Relaxed structures from a DFT study of the reaction O-H* + HfCp2Me2 → O-Hf(C5H5)2Me* + CH4 (first ligand exchange) on α-cristobalite SiO2(101) with 4.9 single silanols per nm²

They can include metastable forms and reference structures, such as a clean host or a free molecule. Learned potentials proposed many of the starting structures, and made any amorphous part.

A slab (C11H28HfO64Si32), relaxed in r2SCAN+rVV10 with the first 40 atoms held:
136
Lattice="12.8567 0 0 -2.0524 12.6918 0 0 0 27.5" pbc="T T F"
H 7.08 2.814 6
H 3.353 5.987 6
H -0.375 9.16 6
H 8.755 12.333 6
H 1.73 0.184 6.474
H 10.859 3.357 6.474
H 7.132 6.53 6.474
H 3.405 9.703 6.474
O 5.86 1.102 7.332
O 2.133 4.275 7.332
O 11.262 7.448 7.332
O 7.535 10.621 7.332
Si 6.589 2.542 7.355
Si 2.862 5.715 7.355
Si -0.866 8.888 7.355
Si 8.264 12.061 7.355
Si 2.254 0.294 7.843
O 9.266 0.518 7.774
Si 11.383 3.467 7.843
O 5.539 3.691 7.774
Si 7.656 6.64 7.843
O 1.812 6.864 7.774
Si 3.929 9.813 7.843
O 10.942 10.037 7.774
O 0 2.816 7.898
O 9.129 5.989 7.898
O 5.402 9.162 7.898
O 1.675 12.335 7.898
Si 5.232 0.017 8.345
O 2.383 1.84 8.29
Si 1.505 3.19 8.345
O 11.512 5.013 8.29
Si 10.634 6.363 8.345
O 7.785 8.186 8.29
Si 6.907 9.536 8.345
O 4.058 11.358 8.29
O 7.806 2.577 8.414
O 4.078 5.75 8.414
O 0.351 8.923 8.414
O 9.48 12.096 8.414
Si 9.102 1.719 8.847
Si 10.775 11.239 8.85
O 10.409 2.67 8.866
Si 5.38 4.894 8.853
O 6.681 5.849 8.862
Si 1.65 8.067 8.855
O 2.954 9.019 8.864
O -0.773 12.188 8.867
O 1.549 3.814 9.831
O 10.67 7.006 9.824
O 6.955 10.181 9.819
O 5.247 0.591 9.855
O 8.863 1.149 10.336
O 10.534 10.678 10.345
O 5.211 4.335 10.359
O 1.455 7.516 10.363
O 9.264 5.302 11.23
O 5.495 8.512 11.214
Si 4.64 0.381 11.336
O 0.133 2.13 11.262
Si 0.913 3.548 11.285
Si 10.026 6.729 11.271
Si 6.286 9.924 11.257
O 1.777 11.678 11.423
O 3.647 1.619 11.644
O -0.132 4.736 11.614
O 8.993 7.916 11.632
O 5.27 11.128 11.594
Si 9.414 1.326 11.845
Si 5.708 4.553 11.888
Si 1.94 7.692 11.897
Si 11.059 10.843 11.864
O 10.884 0.673 11.951
O -0.332 10.196 12.001
O 7.178 3.931 12.122
O 3.426 7.094 12.1
Si 12.396 1.08 12.341
O 9.556 2.884 12.252
O 5.825 6.121 12.268
O -1.67 12.393 12.315
O 5.827 0.408 12.437
O 2.076 3.578 12.405
Si 8.733 4.268 12.368
O 11.195 6.748 12.392
Si 4.965 7.483 12.353
O 2.018 9.231 12.375
O 7.445 9.916 12.386
Si 1.164 10.609 12.483
O 8.41 0.551 12.841
Si 3.423 2.753 12.779
O 4.654 3.797 12.846
Si -0.355 5.861 12.754
O 0.925 6.844 12.834
Si 8.759 9.055 12.759
O 10.037 10.046 12.843
Si 5.1 12.23 12.775
O 12.499 1.812 13.791
O 8.963 4.95 13.831
O 5.138 8.197 13.815
H -0.782 8.825 14.027
O 1.191 11.194 13.977
H 3.176 1.095 14.231
O 3.255 2.055 14.232
H 9.866 4.902 14.174
O -0.704 5.141 14.173
H 6.037 8.197 14.172
O 8.426 8.36 14.194
H 4.825 10.524 14.17
O 4.96 11.479 14.204
H -0.339 4.258 14.309
H 8.777 7.476 14.346
H -0.176 1.241 14.55
H 1.601 8.038 14.995
H -1.808 11.888 15.004
C -0.472 8.855 15.06
H 5.224 0.127 15.348
H 1.249 0.581 15.54
C 0.784 8.446 15.569
C -1.138 12.26 15.786
Hf 0.691 10.933 15.902
C -1.247 9.332 16.138
H 10.606 9.718 16.069
C 2.651 12.487 16.232
H 3.184 1.372 16.561
H 3.693 10.571 16.694
H -1.708 12.319 16.718
C 3.625 0.437 16.865
C 2.914 11.281 16.93
C 0.778 8.658 16.963
C -0.471 9.222 17.317
H 1.592 8.43 17.632
C 2.02 11.215 18.029
C 1.171 12.335 17.97
H -0.781 9.512 18.31
H 0.363 12.559 18.649
H 1.979 10.433 18.77

A slab (C11H28HfO64Si32), relaxed in r2SCAN+rVV10 with the first 40 atoms held:
136
Lattice="12.8567 0 0 -2.0524 12.6918 0 0 0 27.5" pbc="T T F"
H 7.08 2.814 6
H 3.353 5.987 6
H -0.375 9.16 6
H 8.755 12.333 6
H 1.73 0.184 6.474
H 10.859 3.357 6.474
H 7.132 6.53 6.474
H 3.405 9.703 6.474
O 5.86 1.102 7.332
O 2.133 4.275 7.332
O 11.262 7.448 7.332
O 7.535 10.621 7.332
Si 6.589 2.542 7.355
Si 2.862 5.715 7.355
Si -0.866 8.888 7.355
Si 8.264 12.061 7.355
Si 2.254 0.294 7.843
O 9.266 0.518 7.774
Si 11.383 3.467 7.843
O 5.539 3.691 7.774
Si 7.656 6.64 7.843
O 1.812 6.864 7.774
Si 3.929 9.813 7.843
O 10.942 10.037 7.774
O 0 2.816 7.898
O 9.129 5.989 7.898
O 5.402 9.162 7.898
O 1.675 12.335 7.898
Si 5.232 0.017 8.345
O 2.383 1.84 8.29
Si 1.505 3.19 8.345
O 11.512 5.013 8.29
Si 10.634 6.363 8.345
O 7.785 8.186 8.29
Si 6.907 9.536 8.345
O 4.058 11.358 8.29
O 7.806 2.577 8.414
O 4.078 5.75 8.414
O 0.351 8.923 8.414
O 9.48 12.096 8.414
Si 5.381 4.895 8.846
Si 1.651 8.063 8.85
Si 9.105 1.719 8.854
O 10.407 2.674 8.865
O 6.68 5.853 8.863
O 2.951 9.022 8.863
Si 10.78 11.236 8.852
O -0.776 12.194 8.864
O 5.227 0.661 9.828
O 1.497 3.828 9.831
O 10.655 7.015 9.816
O 6.933 10.187 9.82
O 5.215 4.314 10.341
O 1.477 7.457 10.337
O 10.591 10.637 10.34
O 8.913 1.144 10.353
O 9.213 5.349 11.241
O 5.46 8.549 11.238
Si 4.57 0.45 11.286
O 0.067 2.189 11.295
Si 0.853 3.608 11.294
Si 9.986 6.772 11.257
Si 6.261 9.956 11.262
O 1.728 11.729 11.284
O 3.573 1.665 11.647
O 8.957 7.973 11.585
O 5.253 11.17 11.6
O -0.155 4.821 11.654
Si 9.4 1.355 11.884
Si 5.695 4.553 11.867
Si 1.961 7.702 11.863
Si 11.073 10.851 11.872
O 10.861 0.72 12.123
O 7.157 3.931 12.149
O 3.427 7.085 12.139
O -0.315 10.232 12.124
O 5.827 6.125 12.218
O 2.09 9.277 12.171
O -1.663 12.421 12.218
O 9.531 2.921 12.252
O 5.754 0.464 12.391
Si 12.406 1.099 12.382
O 2.025 3.631 12.404
Si 8.709 4.303 12.378
O 11.147 6.812 12.378
Si 4.971 7.485 12.363
O 7.419 9.963 12.393
Si 1.228 10.628 12.369
Si 8.739 9.092 12.738
Si 5.017 12.29 12.746
O 8.341 0.593 12.846
Si 3.362 2.795 12.796
O 4.628 3.812 12.817
Si -0.382 5.976 12.774
O 0.906 6.955 12.835
O 10.016 10.08 12.828
O 8.943 4.977 13.844
O 5.201 8.138 13.841
O -0.26 1.685 13.886
O 1.431 11.2 13.874
H 2.343 11.394 14.129
H 0.654 1.834 14.157
O 3.134 2.151 14.242
H 9.846 4.929 14.189
O -0.758 5.369 14.228
H 6.115 8.119 14.159
O 8.383 8.365 14.153
O 4.668 11.57 14.168
H 8.782 7.504 14.321
H 5.022 10.686 14.313
H -0.078 4.953 14.778
H 6.003 2.859 14.919
H 4.51 5.076 15.063
H -0.315 12.499 15.146
H 1.832 4.787 15.454
H 0.617 3.478 15.625
C 5.505 3.231 15.803
C 4.717 4.398 15.877
C 1.953 0.216 16.121
C 1.484 3.962 16.088
Hf 3.152 2.438 16.208
H 1.953 12.122 16.501
H 0.143 1.398 16.615
C 3.169 0.031 16.826
C 1.13 1.059 16.888
H 1.147 4.388 17.037
C 5.476 2.601 17.068
C 4.216 4.507 17.196
H 5.983 1.685 17.33
H 3.576 5.293 17.565
C 4.686 3.403 17.935
C 3.07 0.729 18.054
C 1.825 1.388 18.083
H 3.829 0.77 18.819
H 1.458 2.026 18.873
H 4.477 3.202 18.975
